Relaxed structures from a DFT study of these cases:
- W on Ga's site with added H near the interface of amorphous SiO2 on amorphous InGaZnO4 (model 2)
- W on Ga's site near the interface of amorphous SiO2 on amorphous InGaZnO4 (model 2)

They can include metastable forms and reference structures, such as a clean host or a free molecule. Learned potentials proposed many of the starting structures, and made any amorphous part.

A periodic cell (Ga19In20O150Si35WZn20, charge +2, net moment 1 μB), relaxed in r2SCAN:
245
Lattice="11 0 0 0 11 0 0 0 26.7144" pbc="T T T"
In 10.974 9.065 0.04
In 8.381 5.821 0.063
O 3.484 9.088 0.08
Zn 9.031 1.192 0.229
O 6.993 1.488 0.205
Zn 10.743 3.553 0.537
O 7.214 3.991 0.562
O 6.647 6.917 0.724
Zn 5.872 0.168 0.899
O 6.767 9.486 0.911
O 9.734 10.582 1.017
Ga 2.537 10.53 1.077
Zn 2.65 7.572 1.167
O 9.718 7.857 1.277
Zn 2.396 2.549 1.664
O 3.936 6.27 1.686
O 4.23 0.057 1.772
O 9.588 2.465 1.798
O 1.471 9.172 1.8
O 1.077 4.09 1.914
O 9.081 5.371 2.051
O 1.646 0.863 2.156
Zn 10.699 6.622 2.328
In 8.467 9.251 2.261
Zn 10.588 0.733 2.418
In 7.881 3.446 2.554
In 5.699 6.684 2.589
O 1.472 6.844 2.95
O 3.479 3.303 3.026
In 2.811 5.246 3.133
O 6.625 2.026 3.437
Ga 4.559 10.274 3.428
O 7.438 7.66 3.464
In 0.045 3.586 3.624
O 6.751 5.087 3.645
Ga 1.681 8.598 3.612
O 8.895 10.817 3.574
Ga 8.488 6.021 3.776
O 3.578 8.757 3.776
O 6.324 10.159 3.861
Zn 4.811 2.377 3.989
O 0.135 1.647 4.228
Zn 1.922 0.865 4.259
O 9.167 4.096 4.308
O 4.422 6.222 4.441
O 10.03 6.817 4.388
O 3.865 0.615 4.519
Ga 7.353 0.644 4.462
O 0.908 10.01 4.576
O 1.498 4.653 5.021
Zn 10.104 0.1 5.109
Zn 6.893 8.63 5.173
Ga 5.759 5.161 5.33
Ga 3.729 7.634 5.515
O 1.828 7.783 5.55
O 4.601 3.627 5.648
O 8.649 1.334 5.712
In 0.279 6.347 5.995
Ga 2.74 3.664 6.064
O 5.057 8.879 6.131
O 6.227 0.897 6.23
O 2.234 1.88 6.212
In 9.048 3.266 6.244
O 6.628 6.692 6.213
O 8.271 9.552 6.205
O 7.117 4.188 6.407
Ga 1.071 9.477 6.394
In 4.413 10.903 6.461
O 10.975 10.97 6.921
Zn 6.019 2.694 6.967
O 9.612 5.264 6.977
O 3.963 6.526 7.112
O 2.663 9.931 7.189
Zn 7.968 0.323 7.313
Ga 0.81 1.533 7.339
Ga 7.825 5.787 7.31
O 10.929 8.349 7.453
O 10.597 2.856 7.636
Ga 9.116 8.803 7.623
Zn 5.467 7.667 7.667
O 2.619 4.079 7.861
O 1.002 6.119 8.136
Ga 2.865 5.912 8.444
O 8.345 7.307 8.36
O 4.424 0.712 8.469
O 7.826 1.952 8.5
Zn 10.947 4.553 8.451
Zn 3.454 2.539 8.684
O 5.382 3.195 8.772
O 8.502 10.033 8.9
O 1.714 1.42 9.045
O 7.395 5.144 9.088
In 2.743 10.522 9.134
Ga 0.741 7.812 9.212
O 5.449 8.115 9.489
O 2.609 7.557 9.552
In 6.067 1.389 9.728
Ga 5.762 4.73 9.717
Ga 8.838 2.741 9.864
Ga 8.855 6.217 9.873
O 3.901 5.232 9.984
O 0.778 9.69 9.986
O 9.761 4.439 10.13
Zn 9.966 10.563 10.095
O 10.386 7.252 10.311
O 10.147 1.532 10.382
In 7.129 8.97 10.424
Ga 0.926 1.98 10.633
O 3.734 2.506 10.729
Ga 4.005 8.138 10.776
O 3.562 10.008 10.923
O 6.402 10.843 11.017
O 7.532 2.406 11.192
O 1.494 3.677 11.191
O 7.917 7.059 11.242
W 3.5 4.093 11.541
O 5.638 4.736 11.592
O 8.88 9.771 11.648
Zn 10.88 4.717 11.879
In 1.695 9.928 11.942
O 5.457 8.104 12.148
O 1.19 0.976 12.158
In 7.823 0.548 12.385
In 9.661 7.936 12.369
O 2.816 8.115 12.456
O 2.622 5.42 12.556
Zn 6.626 3.381 12.714
In 6.639 6.435 12.809
O 10.769 6.291 12.904
O 4.193 3.484 13.117
Zn 1.493 6.939 13.224
O 7.837 4.752 13.536
O 0.344 9.047 13.463
O 6.446 1.693 13.599
O 10.223 3.598 13.554
In 4.325 9.232 13.561
O 9.39 0.81 13.795
In 0.429 1.928 13.824
O 8.165 7.554 13.908
O 2.526 10.336 14.044
O 5.223 6.163 14.439
O 5.752 10.383 14.398
Si 9.028 4.204 14.527
In 3.382 4.926 14.462
Si 1.17 9.762 14.692
O 2.044 2.948 14.77
Si 5.746 0.922 14.855
O 0.255 0.02 15.221
Si 9.582 0.014 15.196
O 4.241 1.428 15.211
O 2.139 6.39 15.251
O 8.805 9.626 15.261
O 8.298 3.042 15.39
Si 8.138 8.158 15.4
O 4.014 8.14 15.647
O 9.673 5.151 15.695
Si 3.133 2.385 15.833
Si 5.306 7.101 15.775
O 6.579 8.048 15.873
O 1.422 8.802 15.951
O 6.627 1.211 16.2
O 3.936 3.831 16.242
Si 2.509 7.643 16.21
O 9.219 0.869 16.491
Si 8.025 1.952 16.542
O 8.952 7.426 16.573
O 5.065 6.098 17.007
O 2.412 1.804 17.111
Si 9.319 5.938 17.081
Si 4.647 4.622 17.524
O 2.662 7.421 17.771
O 8.078 5.23 17.855
O 8.134 2.582 18.016
O 5.915 3.8 17.994
O 10.498 6.098 18.173
O 0.431 0.656 18.337
Si 1.712 1.647 18.55
Si 7.434 3.924 18.565
O 3.566 4.723 18.68
O 1.242 3.069 19.154
Si 2.548 7.808 19.35
O 9.77 9.628 19.325
O 2.818 0.957 19.509
O 3.01 9.322 19.618
Si 10.707 10.939 19.601
Si 10.794 6.46 19.743
O 1.041 7.483 19.788
O 7.464 3.958 20.169
Si 3.718 5.269 20.217
O 3.519 6.86 20.198
O 9.79 1.026 20.386
Si 2.532 10.647 20.427
O 0.1 5.044 20.486
O 9.617 7.295 20.498
Si 1.164 3.819 20.598
O 0.936 10.525 20.59
O 5.199 5.06 20.73
Si 9.209 8.858 20.685
O 2.592 4.465 21.028
O 7.619 8.925 21.032
Si 6.505 4.42 21.403
O 0.853 2.673 21.692
Si 9.296 0.491 21.84
O 7.676 0.443 21.902
O 9.766 9.884 21.879
O 3.21 10.859 21.856
Si 7.125 9.931 22.238
O 5.975 3.161 22.267
O 7.242 5.529 22.28
O 5.53 9.826 22.27
O 9.942 1.425 22.984
Si 4.343 10.659 22.975
Si 0.372 2.185 23.149
O 9.559 4.989 23.353
O 8.807 7.41 23.386
O 4.963 1.054 23.507
Si 8.214 5.896 23.519
Si 5.371 2.603 23.641
O 7.717 9.685 23.736
O 1.33 1.182 24.008
O 0.419 3.463 24.122
O 3.999 3.353 24.158
O 0.915 5.988 24.238
O 3.731 9.866 24.235
Si 10.738 4.882 24.428
Si 8.812 8.678 24.394
O 6.501 2.847 24.787
O 3.205 7.321 24.794
O 10.229 9.244 24.846
O 7.516 5.643 24.924
Si 3.949 8.677 25.303
Si 2.024 6.357 25.359
O 5.547 8.412 25.421
Si 1.182 1.265 25.63
Si 3.464 3.516 25.674
O 8.122 8.168 25.805
O 2.726 4.938 25.874
O 10.198 4.909 25.983
O 10.774 1.857 26.173
O 2.385 2.341 26.205
O 1.482 10.812 26.268
Si 6.362 2.937 26.398
Si 6.685 8.265 26.535
O 1.272 7.143 26.563
O 4.743 3.181 26.668

A periodic cell (Ga19In20O150Si35WZn20, charge +3), relaxed in HSE06:
245
Lattice="11 0 0 0 11 0 0 0 26.7144" pbc="T T T"
In 8.324 5.729 0.008
In 10.98 9.089 0.046
O 3.504 9.113 0.057
Zn 9.021 1.199 0.203
O 6.966 1.452 0.2
Zn 10.745 3.561 0.526
O 7.199 3.942 0.565
O 6.662 6.878 0.722
Zn 5.856 0.092 0.84
O 6.792 9.441 0.918
O 9.74 10.613 1.019
Zn 2.681 7.601 1.142
Ga 2.551 10.547 1.071
O 9.783 7.939 1.346
Zn 2.41 2.583 1.654
O 3.96 6.315 1.72
O 4.243 0.038 1.781
O 9.578 2.479 1.78
O 1.513 9.184 1.804
O 1.071 4.11 1.919
O 9.06 5.399 2.015
O 1.673 0.889 2.155
Zn 10.724 6.614 2.291
In 8.493 9.278 2.261
Zn 10.611 0.772 2.38
In 7.896 3.452 2.556
In 5.732 6.686 2.591
O 1.481 6.85 2.972
O 3.46 3.337 3.053
In 2.832 5.283 3.135
Ga 4.552 10.29 3.445
O 6.637 2.074 3.481
O 7.438 7.68 3.469
In 0.078 3.596 3.624
Ga 1.689 8.607 3.609
O 8.873 10.823 3.589
O 6.774 5.108 3.659
Ga 8.502 6.05 3.737
O 3.571 8.781 3.823
O 6.306 10.184 3.902
Zn 4.806 2.401 3.993
O 0.141 1.663 4.211
Zn 1.923 0.864 4.251
O 9.201 4.097 4.275
O 10.039 6.8 4.391
O 3.867 0.631 4.541
Ga 7.349 0.664 4.466
O 4.431 6.237 4.455
O 0.911 10.009 4.579
O 1.494 4.663 5.038
Zn 10.109 0.128 5.091
Zn 6.892 8.653 5.18
Ga 5.771 5.176 5.333
Ga 3.725 7.646 5.526
O 1.819 7.79 5.574
O 8.643 1.352 5.719
O 4.609 3.654 5.665
In 0.289 6.348 5.98
Ga 2.747 3.686 6.07
O 2.226 1.914 6.221
In 9.06 3.285 6.195
O 6.614 6.683 6.245
O 5.052 8.889 6.156
O 8.264 9.551 6.245
O 6.223 0.904 6.259
O 7.139 4.184 6.411
Ga 1.07 9.489 6.394
In 4.423 10.904 6.467
O 10.982 10.99 6.905
Zn 6.028 2.705 6.974
O 9.611 5.269 6.951
O 3.94 6.553 7.131
O 2.656 9.963 7.192
Zn 7.981 0.324 7.31
Ga 0.802 1.553 7.332
Ga 7.826 5.779 7.314
O 10.938 8.383 7.488
O 10.581 2.869 7.609
Ga 9.119 8.798 7.646
Zn 5.452 7.67 7.683
O 2.637 4.095 7.866
O 0.987 6.121 8.131
Zn 10.905 4.568 8.434
O 8.371 7.285 8.354
O 4.419 0.714 8.476
O 7.816 1.913 8.544
Ga 2.851 5.92 8.453
Zn 3.451 2.548 8.691
O 5.393 3.175 8.801
O 8.499 10.004 8.933
O 1.7 1.43 9.049
O 7.357 5.176 9.096
In 2.722 10.546 9.123
Ga 0.731 7.813 9.222
O 5.447 8.142 9.504
O 2.591 7.544 9.571
In 6.066 1.373 9.726
Ga 5.754 4.706 9.743
Ga 8.832 2.721 9.884
Ga 8.835 6.224 9.881
O 3.903 5.224 9.998
O 0.776 9.698 10.015
O 9.728 4.437 10.121
Zn 9.956 10.559 10.121
O 10.368 7.261 10.312
O 10.159 1.535 10.374
In 7.119 8.974 10.444
Ga 0.93 1.982 10.646
O 3.702 2.523 10.74
Ga 3.996 8.156 10.778
O 3.536 10.017 10.888
O 6.401 10.845 11.014
O 7.533 2.386 11.208
O 1.482 3.677 11.206
O 7.901 7.069 11.249
W 3.489 4.098 11.553
O 5.624 4.722 11.612
O 8.853 9.767 11.67
Zn 10.87 4.712 11.894
In 1.709 9.941 11.947
O 1.163 0.976 12.171
O 5.441 8.098 12.159
In 7.791 0.537 12.406
In 9.647 7.937 12.377
O 2.818 8.134 12.449
O 2.619 5.421 12.559
Zn 6.641 3.376 12.728
In 6.636 6.44 12.821
O 10.767 6.307 12.879
O 4.158 3.485 13.119
Zn 1.493 6.945 13.23
O 0.348 9.051 13.438
O 7.844 4.747 13.539
O 6.426 1.681 13.597
O 10.22 3.574 13.562
In 4.315 9.203 13.588
O 9.367 0.788 13.79
In 0.419 1.912 13.844
O 8.155 7.553 13.906
O 2.521 10.329 14.03
O 5.223 6.163 14.437
O 5.728 10.383 14.377
Si 9.025 4.186 14.535
In 3.386 4.93 14.468
Si 1.163 9.758 14.674
O 2.021 2.912 14.773
Si 5.728 0.914 14.856
O 0.246 0.021 15.188
O 4.234 1.431 15.219
O 2.146 6.398 15.227
Si 9.57 10.998 15.19
O 8.819 9.6 15.259
O 8.289 3.02 15.381
Si 8.135 8.142 15.406
O 4.014 8.132 15.634
O 9.672 5.128 15.696
Si 3.117 2.377 15.841
Si 5.304 7.092 15.779
O 6.574 8.042 15.869
O 1.42 8.797 15.925
O 6.626 1.185 16.186
O 3.905 3.836 16.235
Si 2.506 7.643 16.199
O 9.214 0.855 16.478
Si 8.015 1.931 16.536
O 8.941 7.396 16.565
O 5.052 6.086 16.996
O 2.41 1.801 17.122
Si 9.314 5.914 17.084
Si 4.638 4.612 17.52
O 8.074 5.202 17.845
O 2.661 7.417 17.752
O 8.118 2.56 18.005
O 5.91 3.784 17.956
O 10.488 6.083 18.171
O 0.434 0.661 18.343
Si 1.716 1.644 18.563
Si 7.42 3.901 18.551
O 3.573 4.716 18.684
O 1.255 3.065 19.166
Si 2.552 7.803 19.333
O 9.774 9.633 19.319
O 2.826 0.948 19.509
O 3.012 9.316 19.586
Si 10.714 10.936 19.604
Si 10.798 6.455 19.735
O 1.049 7.47 19.762
O 7.44 3.936 20.149
Si 3.721 5.272 20.218
O 3.527 6.861 20.179
O 9.804 1.022 20.392
Si 2.541 10.63 20.412
O 0.103 5.044 20.478
O 9.633 7.301 20.488
Si 1.168 3.825 20.602
O 0.947 10.511 20.577
O 5.197 5.062 20.735
Si 9.223 8.86 20.675
O 2.591 4.479 21.028
O 7.637 8.922 21.028
Si 6.505 4.419 21.39
O 0.857 2.691 21.703
Si 9.313 0.484 21.843
O 3.222 10.818 21.839
O 7.697 0.432 21.918
O 9.78 9.88 21.871
O 7.27 5.532 22.234
Si 7.15 9.919 22.239
O 5.987 3.175 22.274
O 5.557 9.823 22.262
O 9.957 1.419 22.985
Si 4.362 10.648 22.95
Si 0.375 2.191 23.152
O 9.564 4.981 23.348
O 8.825 7.392 23.39
O 4.954 1.056 23.469
Si 8.219 5.885 23.489
Si 5.369 2.597 23.628
O 7.731 9.659 23.739
O 1.335 1.193 24.013
O 0.413 3.462 24.134
O 4.003 3.348 24.152
O 0.917 5.985 24.249
O 3.772 9.86 24.222
Si 10.737 4.884 24.425
Si 8.823 8.653 24.398
O 6.487 2.814 24.791
O 3.211 7.326 24.789
O 7.487 5.616 24.873
O 10.228 9.23 24.866
Si 3.969 8.674 25.289
Si 2.033 6.362 25.354
O 5.562 8.388 25.438
Si 1.184 1.28 25.628
Si 3.466 3.521 25.66
O 8.142 8.119 25.808
O 2.746 4.948 25.867
O 10.182 4.914 25.974
O 10.78 1.864 26.177
O 2.38 2.361 26.206
O 1.485 10.833 26.277
Si 6.34 2.895 26.395
Si 6.708 8.226 26.536
O 1.292 7.146 26.566
O 4.731 3.171 26.666

A periodic cell (Ga19In20O150Si35WZn20, charge +2, net moment 1 μB), relaxed in HSE06:
245
Lattice="11 0 0 0 11 0 0 0 26.7144" pbc="T T T"
In 8.349 5.707 0.047
In 10.998 9.028 0.036
O 3.507 9.056 0.059
Zn 9.027 1.147 0.197
O 6.975 1.416 0.161
Zn 10.732 3.508 0.602
O 7.227 3.909 0.568
O 6.683 6.86 0.723
Zn 5.873 0.085 0.873
O 6.803 9.421 0.906
O 9.75 10.543 0.975
Ga 2.559 10.494 1.063
Zn 2.702 7.554 1.183
O 9.796 7.848 1.323
Zn 2.379 2.561 1.691
O 9.551 2.39 1.784
O 3.984 6.265 1.751
O 1.511 9.142 1.815
O 4.245 10.985 1.778
O 1.027 4.06 2.013
O 1.65 0.84 2.114
O 9.076 5.336 2.06
In 8.521 9.226 2.233
Zn 10.751 6.543 2.305
Zn 10.579 0.724 2.4
In 7.931 3.428 2.585
In 5.761 6.653 2.601
O 3.494 3.306 3.03
O 1.507 6.804 2.99
In 2.873 5.246 3.204
O 6.649 2.03 3.423
O 7.485 7.643 3.45
Ga 4.59 10.244 3.452
O 8.973 10.783 3.545
Ga 1.702 8.56 3.629
O 6.796 5.077 3.664
In 0.117 3.573 3.791
Ga 8.53 5.996 3.79
O 3.589 8.734 3.77
O 6.378 10.186 3.801
Zn 4.839 2.385 4.018
Zn 1.957 0.744 4.139
O 0.245 1.615 4.264
Ga 7.414 0.648 4.397
O 9.206 4.041 4.374
O 10.083 6.729 4.423
O 3.871 0.601 4.495
O 4.463 6.228 4.487
O 0.982 9.962 4.633
Zn 10.155 0.096 5.131
O 1.574 4.616 5.106
Zn 6.92 8.678 5.115
Ga 5.798 5.136 5.338
Ga 3.764 7.673 5.523
O 8.661 1.308 5.647
O 4.642 3.633 5.633
O 1.852 7.749 5.603
O 5.065 8.974 6.023
Ga 2.829 3.62 6.136
In 0.305 6.334 6.052
O 6.688 6.715 6.175
O 8.308 9.551 6.167
O 6.196 0.933 6.268
In 9.051 3.212 6.354
O 7.114 4.227 6.437
In 4.333 0.025 6.495
O 2.517 1.803 6.45
Ga 1.158 9.466 6.482
O 0.057 10.964 6.923
O 9.609 5.303 7.065
Zn 6.182 2.673 7.186
O 4.013 6.673 7.188
Zn 7.896 0.363 7.272
O 10.897 2.988 7.35
Ga 7.815 5.796 7.327
O 2.745 9.846 7.33
Ga 0.931 1.484 7.408
Zn 5.634 7.751 7.526
O 10.928 8.333 7.486
Ga 9.121 8.832 7.597
O 2.825 4.1 7.91
O 8.111 2.268 8.162
O 1.064 6.115 8.219
Ga 2.931 5.901 8.419
O 8.305 7.373 8.383
Zn 10.918 4.547 8.472
O 4.498 0.541 8.588
Zn 3.4 2.355 8.686
O 8.478 10.125 8.827
O 5.414 3.05 8.941
O 1.68 1.482 9.105
O 7.247 5.263 9.114
O 5.502 8.68 9.137
In 3.625 9.648 9.208
Ga 0.676 7.819 9.264
O 2.63 7.651 9.664
Ga 8.727 2.727 9.81
Ga 5.713 4.618 9.82
Ga 8.767 6.226 9.879
Zn 9.962 10.631 10.017
O 9.654 4.428 10.13
O 3.91 5.386 10.076
O 0.596 9.576 10.061
In 5.48 1.284 10.285
O 10.087 1.583 10.281
O 10.352 7.125 10.332
In 7.161 9.03 10.277
Ga 0.865 2.037 10.601
O 3.755 2.376 10.811
O 7.427 2.236 11.092
O 3.528 10.459 11.099
O 1.454 3.748 11.226
O 7.845 7.157 11.22
Ga 3.529 7.174 11.308
O 6.245 10.661 11.312
W 3.385 4.041 11.578
O 8.837 9.798 11.562
O 5.661 4.675 11.69
In 1.586 10.104 11.812
Zn 10.78 4.778 11.89
O 5.175 7.821 11.959
O 0.974 1.079 12.147
In 9.626 7.993 12.338
In 7.804 0.493 12.418
O 2.832 5.807 12.44
O 2.604 8.327 12.454
Zn 6.764 3.386 12.686
In 6.611 6.467 12.801
In 4.377 9.655 12.85
O 10.718 6.351 12.923
O 3.863 3.547 13.211
Zn 1.356 7.13 13.401
O 6.353 1.723 13.511
O 10.183 3.588 13.541
O 7.873 4.796 13.519
O 0.271 9.13 13.456
O 9.293 0.798 13.808
In 0.412 1.956 13.883
O 8.096 7.642 13.877
O 2.466 10.515 13.887
O 5.587 10.431 14.267
In 3.462 5.203 14.42
Si 9.022 4.203 14.536
O 5.283 6.302 14.485
Si 1.189 9.885 14.596
Si 5.655 0.954 14.781
O 1.894 2.958 14.872
Si 9.568 0.025 15.201
O 0.234 0.113 15.175
O 4.218 1.573 15.192
O 2.121 6.541 15.217
O 8.86 9.612 15.302
O 8.229 3.05 15.355
Si 8.136 8.176 15.404
O 9.7 5.092 15.719
O 4.018 8.244 15.748
Si 3.094 2.507 15.834
Si 5.303 7.264 15.823
O 6.606 8.165 15.939
O 1.459 8.957 15.877
O 6.614 1.145 16.086
O 3.861 4 16.174
Si 2.518 7.793 16.201
O 9.198 0.898 16.479
Si 7.964 1.935 16.492
O 8.952 7.365 16.515
O 5.068 6.198 17.017
Si 9.331 5.909 17.086
O 2.54 1.919 17.194
Si 4.619 4.721 17.48
O 2.529 7.476 17.753
O 5.878 3.852 17.886
O 8.1 5.195 17.858
O 8.022 2.545 17.972
O 10.498 6.117 18.177
O 0.492 0.724 18.343
Si 7.372 3.91 18.519
Si 1.775 1.711 18.585
O 3.581 4.774 18.677
O 1.267 3.114 19.196
Si 2.523 7.847 19.332
O 9.817 9.683 19.295
Si 10.742 0 19.59
O 2.856 1.004 19.56
O 2.974 9.365 19.579
Si 10.79 6.476 19.747
O 1.052 7.472 19.842
O 7.37 3.921 20.119
O 3.56 6.929 20.135
Si 3.721 5.338 20.206
O 9.802 1.065 20.375
Si 2.546 10.674 20.432
O 0.06 5.061 20.498
O 9.615 7.341 20.46
Si 1.165 3.877 20.625
Si 9.237 8.908 20.641
O 0.951 10.591 20.601
O 5.178 5.108 20.774
O 2.572 4.579 21.024
O 7.65 8.978 20.989
Si 6.475 4.404 21.389
O 0.894 2.737 21.733
Si 9.327 0.515 21.829
O 9.792 9.911 21.847
O 7.713 0.463 21.929
O 3.236 10.809 21.86
Si 7.175 9.942 22.232
O 5.94 3.152 22.257
O 7.287 5.464 22.255
O 5.582 9.83 22.268
O 9.984 1.437 22.973
Si 4.378 10.631 22.968
Si 0.405 2.197 23.167
O 9.578 4.956 23.394
O 8.803 7.365 23.37
O 4.963 1.036 23.504
Si 8.225 5.852 23.51
Si 5.364 2.584 23.636
O 7.772 9.657 23.721
O 1.352 1.181 24.02
O 3.995 3.325 24.165
O 0.433 3.444 24.176
O 3.787 9.82 24.225
O 0.92 5.961 24.282
Si 8.839 8.624 24.383
Si 10.747 4.856 24.475
O 6.497 2.824 24.778
O 3.223 7.286 24.784
O 10.264 9.156 24.841
O 7.508 5.605 24.905
Si 3.979 8.633 25.292
Si 2.052 6.329 25.374
O 5.572 8.348 25.432
Si 1.198 1.252 25.641
Si 3.477 3.489 25.682
O 8.151 8.119 25.796
O 2.762 4.919 25.892
O 10.2 4.875 26.026
O 10.795 1.831 26.195
O 2.391 2.333 26.226
O 1.509 10.792 26.258
Si 6.364 2.875 26.389
Si 6.721 8.205 26.529
O 1.32 7.114 26.587
O 4.755 3.143 26.666

A periodic cell (Ga19In20O150Si35WZn20, charge +2, net moment 1 μB), relaxed in HSE06:
245
Lattice="11 0 0 0 11 0 0 0 26.7144" pbc="T T T"
In 0.02 8.987 0.009
O 6.974 1.405 0.141
In 8.37 5.718 0.058
O 3.513 9.031 0.058
Zn 9.024 1.104 0.175
Zn 10.713 3.472 0.595
O 7.225 3.908 0.561
O 6.701 6.865 0.734
Zn 5.868 0.084 0.871
O 6.802 9.419 0.905
O 9.763 10.494 0.939
Ga 2.563 10.473 1.055
Zn 2.713 7.521 1.182
O 9.801 7.774 1.27
Zn 2.363 2.555 1.677
O 9.525 2.341 1.761
O 4.005 6.24 1.758
O 1.509 9.122 1.801
O 4.244 10.968 1.781
O 0.992 4.03 2.009
O 1.65 0.824 2.103
O 9.064 5.305 2.063
In 8.544 9.163 2.185
Zn 10.766 6.488 2.289
Zn 10.598 0.693 2.361
In 7.927 3.418 2.562
In 5.771 6.636 2.617
O 1.529 6.776 2.945
O 3.494 3.287 3.005
In 2.9 5.231 3.23
O 6.642 2.004 3.384
O 7.495 7.626 3.453
Ga 4.584 10.238 3.462
O 9.005 10.737 3.484
Ga 1.71 8.527 3.615
O 6.795 5.058 3.695
In 0.119 3.546 3.806
Ga 8.53 5.969 3.796
O 3.591 8.727 3.775
O 6.373 10.18 3.811
Zn 4.835 2.37 4.016
Zn 1.95 0.718 4.129
Ga 7.48 0.611 4.257
O 0.227 1.581 4.254
O 9.191 4.005 4.359
O 10.106 6.688 4.38
O 3.868 0.591 4.509
O 4.463 6.224 4.513
O 0.963 9.935 4.602
Zn 10.134 0.062 5.116
O 1.578 4.597 5.089
Zn 6.901 8.655 5.115
Ga 5.785 5.104 5.374
O 8.59 1.258 5.611
O 4.609 3.623 5.59
O 1.841 7.711 5.553
Ga 3.759 7.669 5.555
In 0.305 6.311 6.032
O 5.082 8.952 6.03
Ga 2.824 3.591 6.119
O 8.333 9.501 6.115
O 6.676 6.659 6.223
In 9.005 3.182 6.319
O 2.482 1.781 6.445
Ga 1.135 9.438 6.44
In 4.283 0.01 6.527
O 6.129 0.912 6.495
O 7.063 4.163 6.511
O 0.037 10.941 6.9
O 9.601 5.306 7.027
Zn 7.862 0.303 7.248
O 10.898 3.017 7.212
O 3.997 6.702 7.241
O 2.734 9.733 7.264
Ga 0.874 1.487 7.355
Zn 6.215 2.615 7.39
Ga 7.804 5.733 7.373
O 10.927 8.304 7.457
Zn 5.643 7.742 7.564
Ga 9.119 8.774 7.551
O 2.85 4.081 7.892
O 8.227 2.277 8.177
O 1.089 6.119 8.201
Zn 10.96 4.539 8.395
Ga 2.945 5.86 8.449
O 8.272 7.351 8.382
O 4.178 0.511 8.625
Zn 3.283 2.367 8.708
O 8.553 10.106 8.761
O 1.468 1.592 9.105
O 5.414 2.861 9.145
O 5.523 8.764 9.136
O 7.419 5.132 9.194
Ga 0.696 7.832 9.234
In 3.55 9.554 9.196
O 2.605 7.702 9.68
Ga 8.863 2.836 9.78
Ga 8.818 6.27 9.886
O 0.704 9.642 9.993
Zn 10.024 10.604 9.953
O 9.842 4.468 10.091
Ga 6.311 4.051 10.167
O 3.587 5.423 10.229
In 7.225 9.12 10.227
O 10.359 7.225 10.327
In 5.003 1.033 10.455
O 9.952 1.54 10.538
Ga 0.8 2.044 10.696
O 3.48 2.374 10.827
O 7.531 2.796 11.105
O 6.545 10.932 11.067
O 7.844 7.222 11.2
O 3.647 10.418 11.187
Ga 3.459 7.109 11.337
O 1.352 3.732 11.374
O 8.912 9.857 11.518
W 3.28 4.082 11.584
O 5.639 4.743 11.743
In 1.594 10.104 11.819
Zn 10.757 4.815 11.928
O 5.076 7.813 12.02
In 8.041 0.784 12.169
O 1 1.052 12.206
In 9.594 8.061 12.357
O 2.503 8.302 12.445
O 2.751 5.814 12.587
In 6.591 6.532 12.771
Zn 6.667 3.507 12.943
O 10.63 6.388 12.945
In 4.237 9.494 13.079
O 3.851 3.584 13.209
O 6.388 1.715 13.424
Zn 1.296 7.079 13.461
O 0.231 9.151 13.473
O 10.167 3.628 13.577
O 7.869 4.91 13.586
O 9.325 0.873 13.78
In 0.409 1.999 13.91
O 8.043 7.736 13.869
O 2.455 10.465 13.942
O 5.573 10.432 14.239
In 3.468 5.205 14.465
O 5.298 6.312 14.502
Si 9.022 4.276 14.565
Si 1.14 9.876 14.626
Si 5.688 0.956 14.711
O 1.903 2.952 14.912
O 4.258 1.603 15.136
O 0.218 0.127 15.185
Si 9.55 0.08 15.175
O 2.093 6.528 15.281
O 8.82 9.683 15.318
O 8.173 3.135 15.354
Si 8.097 8.242 15.403
O 3.984 8.256 15.684
Si 3.132 2.496 15.833
O 9.729 5.126 15.755
Si 5.288 7.286 15.822
O 1.412 8.945 15.906
O 6.638 1.162 16.023
O 6.572 8.213 15.961
O 3.883 3.996 16.196
Si 2.496 7.801 16.221
O 9.217 0.991 16.437
Si 7.953 1.987 16.469
O 8.921 7.404 16.491
O 5.027 6.238 17.024
Si 9.333 5.968 17.095
O 2.61 1.883 17.198
Si 4.613 4.751 17.495
O 2.582 7.536 17.777
O 5.888 3.912 17.907
O 8.121 5.235 17.883
O 8.002 2.575 17.958
O 10.509 6.199 18.169
O 0.529 0.726 18.34
Si 7.385 3.947 18.527
Si 1.815 1.711 18.581
O 3.571 4.798 18.687
O 1.3 3.118 19.179
O 9.846 9.691 19.29
Si 2.556 7.871 19.363
Si 10.767 0.011 19.586
O 2.882 1.02 19.581
O 3.008 9.383 19.63
Si 10.812 6.504 19.746
O 1.082 7.486 19.858
O 7.391 3.934 20.127
Si 3.727 5.346 20.22
O 3.585 6.941 20.161
O 9.813 1.076 20.357
O 0.07 5.067 20.461
O 9.639 7.358 20.474
Si 2.564 10.698 20.461
Si 1.174 3.882 20.608
Si 9.253 8.923 20.636
O 0.967 10.613 20.611
O 5.182 5.093 20.776
O 2.571 4.59 21.032
O 7.663 8.99 20.972
Si 6.482 4.396 21.394
O 0.891 2.746 21.717
Si 9.329 0.531 21.811
O 9.8 9.93 21.84
O 7.715 0.474 21.906
O 3.244 10.848 21.891
O 5.95 3.133 22.247
Si 7.183 9.951 22.216
O 7.277 5.457 22.275
O 5.589 9.833 22.256
O 9.98 1.452 22.958
Si 4.397 10.633 22.981
Si 0.407 2.2 23.152
O 9.577 4.96 23.397
O 8.789 7.369 23.362
O 5.002 1.022 23.534
Si 8.224 5.854 23.519
Si 5.381 2.578 23.635
O 7.782 9.671 23.704
O 1.35 1.176 24.002
O 4.004 3.31 24.152
O 0.435 3.439 24.169
O 3.802 9.812 24.228
O 0.923 5.952 24.273
Si 8.839 8.63 24.371
Si 10.749 4.85 24.475
O 6.514 2.843 24.77
O 3.23 7.276 24.764
O 10.275 9.141 24.82
O 7.519 5.618 24.921
Si 3.985 8.617 25.288
Si 2.063 6.316 25.357
O 5.575 8.328 25.428
Si 1.204 1.236 25.625
Si 3.483 3.474 25.669
O 8.15 8.143 25.789
O 2.774 4.908 25.876
O 10.208 4.861 26.027
O 10.796 1.803 26.182
O 2.39 2.325 26.21
O 1.528 10.779 26.24
Si 6.37 2.871 26.381
Si 6.722 8.202 26.528
O 1.337 7.101 26.571
O 4.759 3.125 26.652
